Relaxed structures from a DFT study of CH3 on S's site in free-standing monolayer 2H-MoS2

They can include metastable forms and reference structures, such as a clean host or a free molecule. Learned potentials proposed many of the starting structures, and made any amorphous part.

A slab (CH3Mo36S71, net moment 1 μB), relaxed in rev-vdW-DF2:
111
Lattice="19.0201 0 0 -9.5101 16.4719 0 0 0 19" pbc="T T F"
S 6.337 1.826 7.435
S 9.507 1.828 7.421
S 12.672 1.828 7.415
S 15.826 1.823 7.391
S -1.591 4.608 7.395
S 4.744 4.572 7.447
S 7.917 4.576 7.428
S 11.086 4.578 7.417
S 14.255 4.58 7.411
S -3.175 7.338 7.416
S 0.006 7.308 7.441
S 3.164 7.302 7.449
S 6.334 7.32 7.437
S 9.504 7.326 7.428
S 12.673 7.331 7.42
S -4.761 10.078 7.429
S -1.583 10.067 7.429
S 1.588 10.059 7.437
S 4.756 10.063 7.44
S 7.926 10.072 7.441
S 11.09 10.077 7.437
S -3.174 12.815 7.435
S 0.003 12.809 7.43
S 3.177 12.81 7.435
S 6.354 12.82 7.448
S -1.587 15.555 7.43
S 1.589 15.554 7.425
S 4.771 15.558 7.437
S 0.007 1.823 7.508
S 3.149 1.829 7.486
S 1.581 4.523 7.487
S -6.351 12.828 7.453
S 9.515 12.825 7.46
S -7.956 15.585 7.503
S -4.765 15.559 7.451
S 7.976 15.579 7.492
Mo 17.382 2.776 8.915
Mo 9.513 -0.001 8.992
Mo 12.681 0.004 8.991
Mo 15.858 0.013 9.009
Mo 4.769 2.745 9.016
Mo 7.929 2.744 8.994
Mo 11.093 2.746 8.986
Mo 14.256 2.746 8.978
Mo -0.009 5.479 9.014
Mo 3.166 5.477 9.027
Mo 6.338 5.489 9.005
Mo 9.507 5.492 8.991
Mo 12.673 5.495 8.981
Mo 15.838 5.505 8.975
Mo -4.76 8.242 8.989
Mo -1.588 8.235 8.995
Mo 1.583 8.232 9.009
Mo 4.752 8.231 9.008
Mo 7.923 8.236 9.002
Mo 11.091 8.239 8.995
Mo -6.342 10.985 9.007
Mo -3.169 10.982 8.998
Mo 0.001 10.98 8.999
Mo 3.17 10.98 9.005
Mo 6.34 10.981 9.009
Mo 9.51 10.983 9.015
Mo -7.926 13.728 9.042
Mo -4.751 13.727 9.015
Mo -1.582 13.726 8.999
Mo 1.588 13.727 8.997
Mo 4.757 13.73 9.006
Mo 7.932 13.725 9.033
Mo -6.328 16.469 9.044
Mo -3.164 16.469 9.006
Mo 0.019 0.038 9.109
Mo 1.579 2.696 9.095
S 15.867 1.856 10.547
S -1.611 4.57 10.543
S 14.257 4.58 10.542
S 3.234 1.826 10.606
S 6.362 1.828 10.574
S 9.517 1.83 10.559
S 12.68 1.836 10.555
S 1.574 4.574 10.603
S 4.766 4.576 10.585
S 7.931 4.574 10.564
S 11.095 4.577 10.553
S -3.179 7.322 10.556
S -0.01 7.319 10.572
S 3.167 7.32 10.581
S 6.341 7.319 10.572
S 9.511 7.318 10.563
S 12.678 7.319 10.556
S -4.753 10.063 10.566
S -1.585 10.063 10.565
S 1.583 10.067 10.572
S 4.752 10.063 10.574
S 7.922 10.061 10.576
S 11.097 10.06 10.573
S -6.327 12.801 10.588
S -3.16 12.806 10.571
S 0.004 12.811 10.565
S 3.168 12.814 10.57
S 6.33 12.806 10.582
S 9.509 12.799 10.6
S -7.896 15.54 10.624
S -4.73 15.548 10.592
S 7.89 15.536 10.61
S -1.573 15.555 10.566
S 1.589 15.56 10.56
S 4.752 15.568 10.567
C 0.327 1.794 10.804
H -0.467 0.994 10.88
H -0.269 2.64 11.173
H 1.023 1.51 11.609

A slab (CH3Mo36S71, charge -1, net moment 2 μB), relaxed in rev-vdW-DF2:
111
Lattice="19.0201 0 0 -9.5101 16.4719 0 0 0 19" pbc="T T F"
S 6.326 1.827 7.436
S 9.505 1.827 7.419
S 12.676 1.829 7.408
S 15.841 1.837 7.386
S -1.58 4.599 7.407
S 4.741 4.568 7.441
S 7.917 4.572 7.423
S 11.093 4.575 7.414
S 14.267 4.58 7.412
S -3.166 7.331 7.419
S 0.004 7.31 7.44
S 3.161 7.31 7.436
S 6.333 7.316 7.424
S 9.508 7.32 7.416
S 12.683 7.324 7.415
S -4.75 10.069 7.421
S -1.582 10.066 7.425
S 1.583 10.063 7.427
S 4.75 10.063 7.42
S 7.923 10.065 7.414
S 11.099 10.067 7.416
S -6.33 12.81 7.42
S -3.168 12.814 7.426
S -0.002 12.811 7.423
S 3.167 12.81 7.416
S 6.337 12.808 7.408
S 9.515 12.812 7.413
S -7.902 15.549 7.408
S 7.927 15.546 7.387
S -4.763 15.566 7.441
S -1.589 15.556 7.427
S 1.582 15.555 7.416
S 4.759 15.559 7.41
S 0.022 1.843 7.492
S 3.127 1.843 7.495
S 1.575 4.531 7.495
Mo 17.406 2.771 8.933
Mo 9.518 16.435 8.934
Mo 12.68 -0.001 8.977
Mo 15.863 0.007 8.969
Mo 4.758 2.746 9.017
Mo 7.925 2.742 8.992
Mo 11.095 2.743 8.981
Mo 14.262 2.743 8.971
Mo -3.171 5.501 8.981
Mo -0.006 5.491 9.021
Mo 3.172 5.493 9.017
Mo 6.338 5.489 8.996
Mo 9.509 5.489 8.984
Mo 12.679 5.491 8.979
Mo -4.753 8.239 8.987
Mo -1.585 8.24 8.996
Mo 1.582 8.24 9.002
Mo 4.752 8.237 8.992
Mo 7.923 8.236 8.984
Mo 11.096 8.236 8.982
Mo -6.337 10.981 8.987
Mo -3.167 10.983 8.992
Mo 0.001 10.983 8.993
Mo 3.169 10.984 8.988
Mo 6.338 10.982 8.981
Mo 9.51 10.98 8.979
Mo -7.916 13.721 8.982
Mo -4.751 13.725 8.997
Mo -1.583 13.726 8.993
Mo 1.586 13.727 8.986
Mo 4.755 13.727 8.977
Mo 7.921 13.725 8.972
Mo -6.342 16.467 9.022
Mo -3.167 16.467 9.003
Mo 0.001 16.47 8.988
Mo 1.557 2.729 9.13
S 12.685 1.828 10.545
S 15.866 1.834 10.537
S 11.098 4.574 10.548
S 14.264 4.572 10.54
S 9.511 7.321 10.549
S 12.679 7.319 10.549
S 7.925 10.069 10.548
S 11.093 10.066 10.55
S 6.34 12.817 10.546
S 9.507 12.812 10.541
S 4.767 15.564 10.537
S 7.936 15.569 10.538
S 3.215 1.819 10.605
S 6.354 1.826 10.571
S 9.517 1.829 10.554
S -1.6 4.558 10.553
S 1.597 4.62 10.605
S 4.764 4.581 10.579
S 7.93 4.575 10.556
S -3.173 7.322 10.558
S -0.006 7.331 10.574
S 3.173 7.335 10.571
S 6.342 7.325 10.557
S -4.755 10.066 10.556
S -1.585 10.07 10.561
S 1.586 10.075 10.563
S 4.757 10.072 10.554
S -6.34 12.808 10.559
S -3.166 12.81 10.562
S 0.005 12.814 10.558
S 3.174 12.817 10.552
S -4.749 15.546 10.574
S -7.948 15.553 10.554
S -1.577 15.554 10.563
S 1.592 15.558 10.552
H -0.621 1.471 10.978
C 0.33 2.022 11.02
H 1.008 1.392 11.614
H 0.121 2.923 11.613

A slab (CH3Mo36S71, charge -2, net moment 1 μB), relaxed in rev-vdW-DF2:
111
Lattice="19.0201 0 0 -9.5101 16.4719 0 0 0 19" pbc="T T F"
S 15.842 1.837 7.134
S 7.927 15.547 7.135
S 6.319 1.828 7.224
S 9.502 1.828 7.199
S 12.677 1.829 7.178
S 0.057 1.863 7.245
S -1.57 4.598 7.17
S 4.736 4.564 7.237
S 7.911 4.57 7.212
S 11.089 4.571 7.19
S 14.266 4.573 7.177
S -3.165 7.331 7.179
S 0.009 7.31 7.209
S 3.158 7.304 7.223
S 6.328 7.311 7.211
S 9.503 7.316 7.195
S 12.68 7.32 7.184
S -4.751 10.068 7.184
S -1.58 10.068 7.189
S 1.584 10.062 7.199
S 4.749 10.061 7.198
S 7.918 10.062 7.19
S 11.094 10.066 7.184
S -6.329 12.81 7.178
S -3.166 12.815 7.189
S -0.001 12.811 7.19
S 3.164 12.806 7.184
S 6.338 12.81 7.178
S 9.508 12.813 7.177
S -7.898 15.558 7.17
S -4.76 15.57 7.21
S -1.589 15.558 7.199
S 1.577 15.554 7.185
S 4.749 15.553 7.167
S 3.111 1.852 7.304
S 1.574 4.514 7.303
Mo 15.861 0.006 8.713
Mo 14.274 2.734 8.736
Mo 17.415 2.738 8.674
Mo -3.172 5.497 8.735
Mo 12.682 5.487 8.747
Mo -4.753 8.238 8.749
Mo -6.337 10.982 8.749
Mo 9.508 10.984 8.747
Mo -7.92 13.721 8.735
Mo 4.751 13.728 8.742
Mo 7.921 13.74 8.736
Mo 3.169 16.467 8.742
Mo 9.495 16.458 8.674
Mo 4.761 2.745 8.814
Mo 7.926 2.738 8.777
Mo 11.099 2.74 8.756
Mo -0.017 5.498 8.793
Mo 3.174 5.496 8.813
Mo 6.334 5.487 8.787
Mo 9.509 5.487 8.764
Mo -1.584 8.243 8.759
Mo 1.578 8.246 8.779
Mo 4.749 8.241 8.776
Mo 7.921 8.236 8.764
Mo 11.095 8.236 8.753
Mo -3.167 10.983 8.754
Mo 0 10.985 8.76
Mo 3.166 10.986 8.762
Mo 6.337 10.987 8.756
Mo -4.749 13.724 8.759
Mo -1.582 13.725 8.761
Mo 1.585 13.726 8.754
Mo -6.342 16.454 8.794
Mo -3.166 16.46 8.779
Mo 0.002 16.467 8.762
Mo 1.53 2.714 8.98
S 9.523 1.824 10.331
S 12.7 1.822 10.314
S 15.911 1.815 10.298
S -1.608 4.541 10.3
S 7.933 4.572 10.341
S 11.105 4.571 10.322
S 14.274 4.565 10.302
S -3.172 7.317 10.318
S -0.016 7.336 10.345
S 6.341 7.329 10.341
S 9.514 7.323 10.326
S 12.684 7.317 10.315
S -4.755 10.066 10.317
S -1.588 10.07 10.325
S 1.582 10.081 10.336
S 4.756 10.081 10.331
S 7.927 10.077 10.322
S 11.094 10.071 10.315
S -6.344 12.812 10.318
S -3.168 12.806 10.325
S 0.004 12.814 10.327
S 3.174 12.821 10.322
S 6.343 12.832 10.314
S 9.505 12.824 10.302
S -4.75 15.535 10.346
S -1.574 15.546 10.337
S -7.966 15.552 10.3
S 1.595 15.555 10.322
S 4.773 15.567 10.293
S 7.943 15.618 10.298
S 3.225 1.79 10.399
S 6.359 1.814 10.357
S 1.578 4.644 10.397
S 4.76 4.579 10.374
S 3.166 7.345 10.356
C 0.565 2.155 11.07
H 0.467 1.074 11.207
H -0.437 2.578 11.196
H 1.217 2.551 11.866
